Relaxed structures from a DFT study of O on N's site next to a vacancy of Al in AlN (P63mc)

They can include metastable forms and reference structures, such as a clean host or a free molecule. Learned potentials proposed many of the starting structures, and made any amorphous part.

A periodic cell (Al149N149O, net moment 2 μB), relaxed in HSE06:
299
Lattice="15.5237 0 0 -7.7618 13.4439 0 0 0 14.9044" pbc="T T T"
Al 0 1.795 -0.001
Al 3.104 1.793 -0.001
Al 6.209 1.791 -0.001
Al 9.313 1.793 -0.001
Al 12.418 1.795 0
Al -1.553 4.483 0.001
Al 1.552 4.482 0
Al 10.865 4.482 0
Al -3.106 7.171 -0.001
Al -0.001 7.171 -0.001
Al -1.553 9.859 0
Al -3.105 12.548 -0.001
Al -0.001 12.548 -0.001
Al 6.209 12.551 -0.001
N 0 1.797 1.898
N 3.106 1.794 1.897
N 6.209 1.791 1.898
N 9.311 1.794 1.897
N 12.417 1.797 1.898
N -1.553 4.483 1.899
N 1.555 4.485 1.9
N 4.662 4.48 1.882
N 7.755 4.48 1.882
N 10.862 4.485 1.9
N -3.107 7.172 1.897
N 0 7.172 1.897
N 3.103 7.176 1.881
N 6.209 7.194 1.919
N 9.314 7.176 1.881
N -4.658 9.861 1.898
N -1.553 9.859 1.899
N 1.552 9.861 1.898
N 4.654 9.864 1.896
N 7.763 9.864 1.896
N -3.105 12.547 1.897
N -0.001 12.547 1.897
N -6.208 12.552 1.895
N 3.102 12.552 1.895
N 6.209 12.553 1.898
Al 4.66 6.277 2.447
Al 7.757 6.277 2.447
Al 1.553 0.901 2.483
Al 4.656 0.896 2.483
Al 7.761 0.896 2.483
Al 10.865 0.901 2.483
Al 13.971 0.903 2.483
Al 0.001 3.589 2.485
Al 3.11 3.588 2.483
Al 6.209 3.584 2.479
Al 9.308 3.588 2.483
Al 12.416 3.589 2.485
Al -1.553 6.276 2.483
Al 1.556 6.278 2.483
Al 10.862 6.278 2.483
Al -3.106 8.963 2.483
Al 0 8.963 2.483
Al 3.104 8.962 2.473
Al 6.209 8.987 2.471
Al 9.313 8.962 2.473
Al -4.658 11.654 2.482
Al -1.553 11.651 2.483
Al 1.552 11.654 2.482
Al 4.654 11.661 2.482
Al 7.763 11.661 2.482
N 4.466 6.155 4.316
N 7.951 6.154 4.316
O 6.209 9.234 4.278
N 1.551 0.899 4.381
N 4.655 0.89 4.382
N 7.763 0.89 4.382
N 10.867 0.9 4.38
N 13.971 0.907 4.38
N 0.001 3.591 4.383
N 3.103 3.573 4.382
N 6.209 3.569 4.381
N 9.315 3.573 4.382
N 12.416 3.591 4.383
N -1.553 6.277 4.381
N 1.547 6.281 4.382
N 10.871 6.281 4.382
N -3.111 8.965 4.382
N 0.005 8.965 4.382
N 3.128 8.968 4.374
N 9.29 8.968 4.374
N -1.553 11.65 4.381
N -4.66 11.652 4.38
N 1.554 11.652 4.38
N 4.651 11.671 4.379
N 7.767 11.671 4.38
Al 0 1.798 4.968
Al 3.102 1.785 4.971
Al 6.209 1.777 4.972
Al 9.315 1.785 4.971
Al 12.417 1.799 4.968
Al 4.666 4.433 5.004
Al 7.751 4.433 5.004
Al -1.553 4.484 4.968
Al 1.557 4.485 4.97
Al 10.86 4.485 4.97
Al -3.101 7.173 4.971
Al -0.005 7.173 4.971
Al 3.08 7.197 5.001
Al 9.337 7.197 5.002
Al -4.665 9.863 4.966
Al -1.553 9.859 4.968
Al 1.559 9.863 4.966
Al 4.656 9.884 4.962
Al 7.762 9.884 4.962
Al -3.106 12.543 4.969
Al 0 12.543 4.969
Al -6.208 12.555 4.969
Al 3.102 12.556 4.969
Al 6.209 12.561 4.965
N 4.67 9.856 6.843
N 7.748 9.856 6.843
N 0 1.793 6.866
N 3.102 1.787 6.868
N 6.209 1.786 6.87
N 9.315 1.787 6.868
N 12.418 1.793 6.866
N -1.553 4.482 6.866
N 1.553 4.481 6.868
N 4.655 4.462 6.881
N 7.763 4.462 6.881
N 10.865 4.481 6.868
N -3.105 7.17 6.867
N -0.001 7.17 6.867
N 3.098 7.171 6.878
N 9.319 7.171 6.878
N -4.665 9.856 6.863
N -1.553 9.857 6.865
N 1.559 9.856 6.863
N -6.212 12.546 6.866
N -3.106 12.543 6.866
N 0 12.543 6.866
N 3.106 12.546 6.866
N 6.209 12.551 6.862
N 6.209 7.152 7.002
Al 4.673 6.273 7.442
Al 7.745 6.273 7.442
Al 6.209 8.927 7.441
Al 4.662 11.648 7.447
Al 7.756 11.648 7.447
Al 1.549 0.894 7.454
Al 4.655 0.892 7.455
Al 7.762 0.892 7.455
Al 10.868 0.894 7.455
Al 13.971 0.898 7.452
Al -0.001 3.586 7.452
Al 3.1 3.579 7.461
Al 6.209 3.578 7.471
Al 9.317 3.579 7.461
Al 12.418 3.586 7.452
Al -1.553 6.274 7.454
Al 1.551 6.272 7.46
Al 10.867 6.273 7.46
Al -3.109 8.962 7.452
Al 0.002 8.962 7.452
Al 3.116 8.962 7.454
Al 9.302 8.962 7.454
Al -4.66 11.649 7.452
Al -1.553 11.649 7.453
Al 1.554 11.649 7.452
N 13.971 0.896 9.35
N -3.107 8.963 9.349
N 0 8.963 9.349
N -4.658 11.65 9.35
N 1.552 11.65 9.35
N 4.656 11.65 9.345
N 7.761 11.65 9.345
N 1.55 0.894 9.351
N 4.655 0.892 9.352
N 7.762 0.892 9.352
N 10.868 0.894 9.351
N -0.002 3.584 9.35
N 3.099 3.578 9.356
N 6.209 3.579 9.363
N 9.318 3.578 9.356
N 12.419 3.584 9.35
N -1.553 6.274 9.351
N 1.547 6.273 9.355
N 4.638 6.26 9.362
N 7.78 6.26 9.362
N 10.871 6.273 9.355
N 3.108 8.964 9.35
N 6.209 8.977 9.356
N 9.31 8.964 9.35
N -1.553 11.65 9.35
Al -0.001 1.792 9.936
Al 3.103 1.788 9.939
Al 6.209 1.787 9.94
Al 9.315 1.788 9.939
Al 12.419 1.792 9.936
Al -1.553 4.481 9.937
Al 1.55 4.48 9.938
Al 4.652 4.478 9.941
Al 7.765 4.478 9.941
Al 10.867 4.48 9.938
Al -3.104 7.17 9.938
Al -0.002 7.17 9.938
Al 3.104 7.167 9.937
Al 6.209 7.164 9.892
Al 9.314 7.167 9.937
Al -4.66 9.858 9.935
Al -1.553 9.858 9.935
Al 1.554 9.858 9.935
Al 4.66 9.859 9.939
Al 7.757 9.859 9.939
Al -6.212 12.545 9.935
Al -3.106 12.545 9.937
Al 0 12.545 9.937
Al 3.106 12.545 9.935
Al 6.209 12.546 9.933
N -0.001 1.793 11.835
N 3.104 1.79 11.836
N 6.209 1.787 11.836
N 9.314 1.79 11.836
N 12.419 1.793 11.835
N -1.553 4.482 11.835
N 1.55 4.481 11.835
N 4.655 4.477 11.84
N 7.762 4.477 11.84
N 10.867 4.481 11.835
N -3.104 7.171 11.835
N -0.002 7.171 11.835
N 3.101 7.172 11.838
N 6.209 7.171 11.817
N 9.316 7.172 11.838
N -4.657 9.859 11.833
N -1.553 9.858 11.834
N 1.551 9.859 11.833
N 4.655 9.861 11.837
N 7.762 9.861 11.837
N -6.211 12.547 11.834
N -3.106 12.546 11.835
N -0.001 12.546 11.835
N 3.105 12.547 11.834
N 6.209 12.548 11.832
Al 1.551 0.896 12.42
Al 4.656 0.894 12.421
Al 7.762 0.894 12.421
Al 10.867 0.896 12.42
Al 13.971 0.897 12.419
Al -0.001 3.585 12.421
Al 3.102 3.583 12.419
Al 6.209 3.581 12.416
Al 9.315 3.583 12.419
Al 12.419 3.585 12.421
Al -1.553 6.274 12.421
Al 1.55 6.274 12.418
Al 4.661 6.276 12.409
Al 7.757 6.276 12.409
Al 10.867 6.274 12.418
Al -3.105 8.963 12.42
Al -0.001 8.963 12.419
Al 3.103 8.964 12.418
Al 6.209 8.958 12.409
Al 9.314 8.964 12.418
Al -4.658 11.651 12.419
Al -1.553 11.65 12.42
Al 1.552 11.651 12.419
Al 4.657 11.653 12.42
Al 7.761 11.653 12.42
N 1.551 0.898 14.318
N 4.656 0.895 14.319
N 7.762 0.895 14.319
N 10.866 0.898 14.318
N 13.971 0.899 14.318
N -0.001 3.587 14.32
N 3.102 3.584 14.316
N 6.209 3.581 14.312
N 9.316 3.585 14.316
N 12.418 3.587 14.32
N -1.553 6.275 14.319
N 1.55 6.273 14.315
N 4.66 6.277 14.317
N 7.757 6.277 14.317
N 10.868 6.274 14.316
N -3.106 8.963 14.318
N -0.001 8.963 14.318
N 3.103 8.967 14.316
N 6.209 8.966 14.316
N 9.314 8.967 14.316
N -4.658 11.652 14.318
N -1.553 11.651 14.318
N 1.552 11.652 14.318
N 4.657 11.655 14.318
N 7.761 11.655 14.318
Al 4.657 4.478 14.891
Al 7.76 4.478 14.891
Al 3.101 7.172 14.891
Al 6.209 7.178 14.9
Al 9.316 7.172 14.891
Al -4.657 9.861 14.902
Al 1.551 9.861 14.902
Al 4.655 9.863 14.898
Al 7.762 9.863 14.898
Al -6.209 12.55 14.902
Al 3.103 12.55 14.902

A periodic cell (Al149N149O, charge -1, net moment 1 μB), relaxed in HSE06:
299
Lattice="15.5237 0 0 -7.7618 13.4439 0 0 0 14.9044" pbc="T T T"
Al 0 1.793 0.003
Al 9.308 1.796 0.004
Al 12.416 1.794 0.003
Al -1.554 4.481 0.002
Al 10.86 4.48 0.002
Al -3.107 7.169 0.002
Al -0.001 7.171 0.002
Al 9.311 7.168 0.001
Al -4.658 9.858 0.002
Al -1.553 9.86 0.002
Al 1.551 9.862 0.002
Al 4.657 9.861 0.003
Al 7.762 9.859 0.002
Al -6.209 12.548 0.002
Al -3.104 12.549 0
Al 6.209 12.549 0.003
Al -0.002 12.553 0.002
Al 3.102 12.551 0.002
N 0.004 1.794 1.902
N 3.109 1.787 1.874
N 6.202 1.786 1.871
N 9.309 1.795 1.9
N 12.419 1.793 1.901
N -1.552 4.482 1.899
N 1.551 4.485 1.877
N 4.66 4.5 1.902
N 7.763 4.489 1.872
N 10.865 4.481 1.897
N -3.105 7.169 1.9
N 0.001 7.17 1.901
N 3.105 7.172 1.895
N 6.209 7.173 1.894
N 9.314 7.171 1.898
N -4.658 9.857 1.899
N -1.553 9.857 1.899
N 1.551 9.862 1.898
N 4.657 9.863 1.901
N 7.763 9.861 1.898
N -6.208 12.548 1.899
N -3.106 12.543 1.897
N -0.002 12.549 1.896
N 3.103 12.551 1.9
N 6.21 12.551 1.9
Al 3.121 3.587 2.434
Al 1.562 0.9 2.485
Al 4.664 0.9 2.481
Al 7.748 0.907 2.496
Al 10.859 0.902 2.489
Al 13.973 0.9 2.488
Al 0.007 3.589 2.483
Al 6.213 3.581 2.54
Al 9.298 3.591 2.496
Al 12.415 3.587 2.486
Al -1.552 6.273 2.486
Al 1.556 6.27 2.473
Al 4.661 6.28 2.474
Al 7.759 6.263 2.477
Al 10.863 6.271 2.486
Al -3.105 8.962 2.485
Al 0.001 8.964 2.485
Al 3.104 8.967 2.485
Al 6.211 8.964 2.487
Al 9.313 8.96 2.486
Al -4.655 11.651 2.487
Al -1.551 11.653 2.485
Al 1.548 11.657 2.487
Al 4.656 11.657 2.487
Al 7.763 11.653 2.486
N 2.893 3.459 4.299
N 6.336 3.5 4.333
O 4.649 6.554 4.275
N 1.554 0.886 4.384
N 4.662 0.877 4.378
N 7.771 0.863 4.387
N 10.868 0.899 4.385
N 13.975 0.901 4.386
N -0.004 3.592 4.383
N 9.34 3.595 4.387
N 12.425 3.588 4.384
N -1.546 6.276 4.385
N 1.576 6.28 4.376
N 7.743 6.276 4.373
N 10.866 6.277 4.383
N -3.104 8.959 4.383
N 0.002 8.962 4.383
N 3.097 8.981 4.382
N 6.215 8.976 4.383
N 9.313 8.96 4.383
N -4.656 11.644 4.385
N -1.55 11.639 4.383
N 1.555 11.648 4.383
N 4.658 11.659 4.383
N 7.762 11.653 4.383
Al 3.131 1.746 5.001
Al 0.009 1.796 4.971
Al 6.214 1.824 4.963
Al 9.299 1.801 4.962
Al 12.417 1.796 4.969
Al -1.556 4.483 4.973
Al 1.528 4.51 5.007
Al 7.721 4.455 4.962
Al 10.867 4.482 4.972
Al -3.106 7.169 4.97
Al 0.008 7.173 4.969
Al 3.106 7.195 4.969
Al 6.211 7.175 4.963
Al 9.3 7.161 4.966
Al -4.658 9.854 4.97
Al -1.553 9.855 4.971
Al 1.55 9.866 4.972
Al 4.658 9.867 4.967
Al 7.763 9.861 4.97
Al -6.208 12.541 4.971
Al -3.097 12.542 4.971
Al 0.001 12.542 4.973
Al 3.101 12.553 4.969
Al 6.211 12.552 4.97
N 3.112 7.175 6.849
N 6.192 7.169 6.845
N 0 1.793 6.87
N 3.101 1.779 6.88
N 6.209 1.776 6.871
N 9.314 1.791 6.866
N 12.419 1.793 6.868
N -1.554 4.481 6.87
N 1.54 4.484 6.881
N 7.766 4.483 6.868
N 10.87 4.483 6.871
N -3.105 7.168 6.868
N 0.006 7.168 6.867
N 9.307 7.168 6.865
N -4.659 9.854 6.868
N -1.553 9.853 6.869
N 1.552 9.858 6.87
N 4.656 9.864 6.865
N 7.76 9.858 6.868
N -6.212 12.542 6.869
N -3.106 12.541 6.87
N 0.001 12.538 6.872
N 3.104 12.548 6.868
N 6.209 12.549 6.868
N 4.631 4.484 7.106
Al 7.756 0.898 7.446
Al 10.862 0.9 7.449
Al 6.175 3.596 7.414
Al 9.304 3.588 7.445
Al 7.745 6.262 7.442
Al 6.204 8.956 7.447
Al 1.552 0.893 7.46
Al 4.664 0.899 7.458
Al 13.971 0.898 7.453
Al -0.003 3.584 7.463
Al 3.119 3.59 7.465
Al 12.416 3.586 7.455
Al 4.652 6.241 7.464
Al -1.55 6.273 7.453
Al 1.566 6.273 7.459
Al 10.86 6.272 7.451
Al -3.106 8.96 7.454
Al 0.002 8.961 7.454
Al 3.108 8.961 7.451
Al 9.31 8.958 7.451
Al -4.657 11.649 7.453
Al -1.552 11.649 7.454
Al 7.76 11.649 7.455
Al 1.552 11.651 7.455
Al 4.656 11.653 7.453
N 7.767 0.886 9.349
N 10.868 0.895 9.35
N 9.321 3.584 9.348
N 7.756 6.278 9.346
N 10.865 6.275 9.35
N 3.1 8.968 9.35
N 6.21 8.968 9.347
N 1.543 0.885 9.357
N 4.654 0.89 9.358
N 13.969 0.895 9.352
N -0.012 3.584 9.359
N 3.061 3.559 9.384
N 6.238 3.565 9.36
N 12.418 3.585 9.353
N -1.553 6.274 9.352
N 1.554 6.277 9.356
N 4.654 6.318 9.379
N -3.106 8.961 9.352
N -0.001 8.962 9.353
N 9.313 8.962 9.35
N -4.66 11.647 9.352
N -1.553 11.646 9.352
N 1.553 11.65 9.353
N 7.759 11.65 9.352
N 4.656 11.652 9.352
Al 4.655 4.477 9.834
Al -0.002 1.791 9.939
Al 3.098 1.785 9.944
Al 6.214 1.792 9.929
Al 9.311 1.793 9.93
Al 12.416 1.792 9.937
Al -1.558 4.481 9.94
Al 1.545 4.478 9.946
Al 7.759 4.476 9.926
Al 10.863 4.48 9.933
Al -3.107 7.169 9.936
Al 0.001 7.169 9.938
Al 3.105 7.177 9.948
Al 6.208 7.175 9.943
Al 9.308 7.167 9.932
Al -4.659 9.856 9.937
Al -1.554 9.857 9.938
Al 1.551 9.86 9.938
Al 4.656 9.858 9.935
Al 7.76 9.858 9.935
Al -6.212 12.542 9.938
Al -3.106 12.545 9.936
Al 0 12.547 9.935
Al 3.103 12.549 9.936
Al 6.208 12.547 9.937
N -0.003 1.791 11.837
N 3.101 1.783 11.842
N 6.21 1.785 11.831
N 9.315 1.792 11.829
N 12.418 1.792 11.836
N -1.557 4.482 11.838
N 1.543 4.486 11.845
N 4.655 4.483 11.792
N 7.767 4.486 11.829
N 10.867 4.482 11.833
N -3.106 7.17 11.835
N -0.004 7.172 11.836
N 3.097 7.177 11.844
N 6.214 7.176 11.84
N 9.315 7.171 11.831
N -4.658 9.857 11.835
N -1.554 9.857 11.836
N 1.551 9.86 11.837
N 4.656 9.86 11.835
N 7.761 9.859 11.835
N -6.212 12.543 11.837
N -3.106 12.54 11.833
N -0.001 12.545 11.834
N 3.104 12.548 11.836
N 6.208 12.548 11.837
Al 1.55 0.894 12.421
Al 4.659 0.892 12.413
Al 7.76 0.897 12.416
Al 10.863 0.898 12.421
Al 13.969 0.897 12.423
Al -0.004 3.584 12.421
Al 3.114 3.589 12.395
Al 6.2 3.589 12.389
Al 9.311 3.585 12.415
Al 12.415 3.585 12.422
Al -1.555 6.274 12.422
Al 1.549 6.276 12.422
Al 4.657 6.263 12.397
Al 7.762 6.273 12.416
Al 10.864 6.273 12.419
Al -3.106 8.961 12.422
Al -0.001 8.963 12.422
Al 3.104 8.965 12.425
Al 6.208 8.963 12.423
Al 9.312 8.961 12.42
Al -4.658 11.65 12.421
Al -1.553 11.651 12.42
Al 1.55 11.653 12.421
Al 4.655 11.652 12.422
Al 7.76 11.65 12.422
N 1.547 0.894 14.317
N 4.657 0.889 14.306
N 7.764 0.896 14.311
N 10.865 0.898 14.32
N 13.969 0.897 14.321
N -0.004 3.583 14.318
N 3.109 3.587 14.307
N 6.206 3.587 14.295
N 9.314 3.584 14.31
N 12.417 3.586 14.32
N -1.553 6.274 14.32
N 1.55 6.279 14.318
N 4.657 6.275 14.306
N 7.762 6.277 14.312
N 10.866 6.274 14.318
N -3.106 8.962 14.32
N -0.001 8.963 14.32
N 3.104 8.967 14.322
N 6.208 8.966 14.321
N 9.313 8.963 14.318
N -4.658 11.649 14.319
N -1.552 11.65 14.318
N 1.551 11.653 14.319
N 4.656 11.654 14.32
N 7.76 11.652 14.32
Al 3.109 1.79 14.885
Al 6.207 1.797 14.894
Al 1.553 4.481 14.887
Al 4.665 4.483 14.9
Al 7.756 4.479 14.896
Al 3.108 7.169 14.898
Al 6.209 7.168 14.897

A periodic cell (Al149N149O, charge -2), relaxed in HSE06:
299
Lattice="15.5237 0 0 -7.7618 13.4439 0 0 0 14.9044" pbc="T T T"
Al 0.005 1.796 0.008
Al 9.307 1.796 0.008
Al 12.418 1.795 0.006
Al -1.549 4.479 0.005
Al 4.656 4.476 0.004
Al 10.861 4.479 0.005
Al -3.106 7.168 0.004
Al 0.002 7.168 0.004
Al 9.311 7.168 0.004
Al -4.658 9.861 0.004
Al -1.553 9.861 0.004
Al 1.551 9.86 0.005
Al 4.656 9.86 0.007
Al 7.761 9.86 0.005
Al -6.208 12.554 0.005
Al -3.106 12.555 0.003
Al -0.003 12.554 0.005
Al 3.102 12.551 0.006
Al 6.21 12.551 0.006
N 0.003 1.795 1.903
N 3.11 1.787 1.869
N 6.202 1.787 1.869
N 9.309 1.795 1.903
N 12.418 1.793 1.903
N -1.552 4.482 1.898
N 1.548 4.489 1.869
N 4.656 4.492 1.896
N 7.764 4.489 1.869
N 10.865 4.482 1.898
N -3.106 7.17 1.901
N -0.001 7.173 1.9
N 3.106 7.17 1.895
N 6.206 7.17 1.895
N 9.314 7.173 1.9
N -4.658 9.859 1.9
N -1.553 9.859 1.9
N 1.551 9.861 1.9
N 4.656 9.862 1.904
N 7.762 9.861 1.9
N -6.21 12.549 1.899
N -3.106 12.544 1.897
N -0.002 12.549 1.899
N 3.103 12.55 1.902
N 6.209 12.55 1.902
Al 1.57 0.91 2.501
Al 4.656 0.909 2.486
Al 7.743 0.91 2.501
Al 10.859 0.903 2.493
Al 13.977 0.903 2.493
Al 0.017 3.592 2.499
Al 3.109 3.585 2.547
Al 6.203 3.585 2.547
Al 9.295 3.592 2.499
Al 12.418 3.589 2.49
Al -1.551 6.271 2.488
Al 1.556 6.261 2.478
Al 4.656 6.261 2.48
Al 7.757 6.261 2.478
Al 10.863 6.271 2.488
Al -3.106 8.963 2.487
Al 0 8.962 2.489
Al 3.103 8.96 2.488
Al 6.209 8.96 2.488
Al 9.313 8.962 2.489
Al -4.657 11.656 2.489
Al -1.555 11.656 2.489
Al 1.547 11.656 2.49
Al 4.656 11.656 2.49
Al 7.765 11.656 2.49
N 2.939 3.498 4.332
N 6.373 3.498 4.332
O 4.656 6.562 4.276
N 1.541 0.86 4.39
N 4.656 0.883 4.378
N 7.771 0.86 4.39
N 10.866 0.898 4.388
N 13.97 0.898 4.388
N -0.04 3.596 4.389
N 9.352 3.596 4.389
N 12.418 3.589 4.386
N -1.554 6.28 4.386
N 1.565 6.278 4.375
N 7.748 6.278 4.375
N 10.866 6.28 4.386
N -3.106 8.961 4.385
N -0.002 8.961 4.386
N 3.097 8.975 4.385
N 6.216 8.975 4.385
N 9.314 8.961 4.386
N -4.657 11.641 4.386
N -1.554 11.641 4.386
N 1.554 11.645 4.386
N 7.758 11.645 4.386
N 4.656 11.656 4.386
Al 0.017 1.802 4.962
Al 3.11 1.831 4.959
Al 6.202 1.831 4.959
Al 9.296 1.802 4.962
Al 12.418 1.797 4.969
Al -1.559 4.483 4.975
Al 1.577 4.455 4.964
Al 7.736 4.455 4.964
Al 10.871 4.483 4.975
Al -3.106 7.171 4.971
Al 0.011 7.163 4.968
Al 3.1 7.174 4.963
Al 6.212 7.174 4.963
Al 9.302 7.163 4.968
Al -4.658 9.857 4.971
Al -1.554 9.857 4.971
Al 1.55 9.86 4.972
Al 4.656 9.861 4.967
Al 7.763 9.86 4.972
Al -6.21 12.542 4.973
Al -0.002 12.542 4.973
Al -3.106 12.558 4.969
Al 3.1 12.552 4.97
Al 6.212 12.552 4.97
N 3.115 7.173 6.847
N 6.197 7.173 6.847
N -0.002 1.792 6.868
N 3.1 1.777 6.871
N 6.212 1.777 6.871
N 9.315 1.792 6.868
N 12.418 1.793 6.87
N -1.56 4.485 6.874
N 1.535 4.485 6.872
N 7.777 4.485 6.872
N 10.873 4.485 6.874
N -3.106 7.171 6.871
N 0.004 7.17 6.868
N 9.309 7.17 6.868
N -4.658 9.854 6.871
N -1.553 9.854 6.871
N 1.552 9.857 6.87
N 4.656 9.862 6.867
N 7.761 9.857 6.87
N -6.213 12.536 6.873
N -3.106 12.54 6.871
N 0.002 12.536 6.873
N 3.104 12.547 6.87
N 6.208 12.547 6.87
N 4.656 4.492 7.23
Al 1.558 0.897 7.445
Al 4.656 0.906 7.444
Al 7.755 0.897 7.445
Al 10.862 0.899 7.45
Al 13.974 0.899 7.45
Al 0.003 3.588 7.448
Al 3.117 3.59 7.427
Al 6.195 3.59 7.427
Al 9.31 3.588 7.448
Al 1.566 6.262 7.445
Al 7.747 6.262 7.445
Al 3.107 8.957 7.449
Al 6.206 8.957 7.449
Al 12.418 3.586 7.456
Al -1.549 6.273 7.453
Al 4.656 6.258 7.478
Al 10.862 6.273 7.453
Al -3.106 8.962 7.455
Al 0.001 8.959 7.453
Al 9.311 8.959 7.453
Al 1.552 11.649 7.455
Al 7.761 11.649 7.455
Al -4.657 11.652 7.452
Al -1.554 11.652 7.452
Al 4.656 11.652 7.453
N 1.541 0.882 9.349
N 7.771 0.882 9.349
N 1.554 6.28 9.35
N 7.758 6.28 9.35
N 3.099 8.972 9.349
N 6.214 8.972 9.349
N 4.656 0.889 9.352
N 10.869 0.894 9.351
N 13.968 0.894 9.351
N -0.016 3.584 9.352
N 3.048 3.552 9.37
N 6.264 3.552 9.37
N 9.328 3.584 9.352
N 12.418 3.584 9.355
N -1.554 6.276 9.353
N 4.656 6.343 9.389
N 10.866 6.276 9.353
N -3.106 8.962 9.354
N -0.002 8.963 9.353
N 9.314 8.963 9.353
N -4.659 11.646 9.353
N -1.552 11.646 9.353
N 1.554 11.649 9.354
N 7.758 11.649 9.354
N 4.656 11.652 9.353
Al 4.656 4.476 9.755
Al 0.001 1.793 9.931
Al 3.096 1.787 9.93
Al 6.216 1.787 9.93
Al 9.312 1.793 9.931
Al 12.418 1.792 9.937
Al -1.555 4.481 9.936
Al 1.546 4.476 9.933
Al 7.766 4.476 9.933
Al 10.867 4.481 9.936
Al -3.106 7.17 9.938
Al 0.003 7.168 9.934
Al 3.102 7.18 9.949
Al 6.211 7.18 9.949
Al 9.309 7.168 9.934
Al -4.658 9.858 9.938
Al -1.553 9.858 9.938
Al 1.551 9.86 9.938
Al 4.656 9.857 9.935
Al 7.761 9.86 9.938
Al -6.212 12.546 9.935
Al -3.106 12.549 9.932
Al 0 12.546 9.935
Al 3.104 12.549 9.937
Al 6.209 12.549 9.937
N -0.003 1.791 11.831
N 3.102 1.781 11.831
N 6.211 1.781 11.831
N 9.316 1.791 11.831
N 12.418 1.792 11.837
N -1.556 4.483 11.836
N 1.541 4.488 11.834
N 4.656 4.483 11.76
N 7.772 4.488 11.834
N 10.869 4.483 11.836
N -3.106 7.171 11.837
N -0.004 7.173 11.834
N 3.095 7.179 11.844
N 6.218 7.179 11.844
N 9.317 7.173 11.834
N -4.658 9.857 11.837
N -1.553 9.857 11.837
N 1.551 9.86 11.838
N 4.656 9.86 11.837
N 7.761 9.86 11.838
N -6.212 12.544 11.835
N -3.106 12.54 11.831
N 0 12.544 11.835
N 3.104 12.548 11.837
N 6.208 12.548 11.837
Al 1.553 0.898 12.418
Al 4.656 0.895 12.412
Al 7.759 0.898 12.418
Al 10.864 0.899 12.423
Al 13.973 0.899 12.423
Al 0.001 3.585 12.418
Al 3.119 3.592 12.376
Al 6.193 3.592 12.376
Al 9.311 3.585 12.418
Al 12.418 3.586 12.423
Al -1.553 6.273 12.422
Al 1.55 6.273 12.42
Al 4.656 6.254 12.385
Al 7.763 6.273 12.42
Al 10.865 6.273 12.422
Al -3.106 8.962 12.423
Al -0.001 8.962 12.422
Al 3.104 8.962 12.427
Al 6.208 8.962 12.427
Al 9.313 8.962 12.422
Al -4.658 11.653 12.421
Al -1.554 11.653 12.421
Al 1.55 11.653 12.424
Al 4.656 11.652 12.424
Al 7.762 11.653 12.424
N 1.548 0.896 14.312
N 4.656 0.891 14.302
N 7.764 0.896 14.312
N 10.865 0.898 14.322
N 13.971 0.898 14.322
N -0.003 3.583 14.312
N 3.109 3.588 14.285
N 6.204 3.588 14.285
N 9.315 3.583 14.312
N 12.418 3.586 14.32
N -1.553 6.275 14.319
N 1.549 6.278 14.313
N 4.656 6.271 14.298
N 7.763 6.278 14.313
N 10.866 6.275 14.319
N -3.106 8.963 14.321
N -0.001 8.963 14.32
N 3.104 8.966 14.324
N 6.208 8.966 14.324
N 9.314 8.963 14.32
N -4.658 11.651 14.318
N -1.553 11.651 14.318
N 1.551 11.653 14.321
N 4.656 11.654 14.322
N 7.761 11.653 14.321
Al 3.109 1.8 14.895
Al 6.204 1.8 14.895
Al 1.561 4.477 14.895
Al 7.751 4.477 14.895
Al 3.109 7.163 14.898
Al 6.204 7.163 14.898
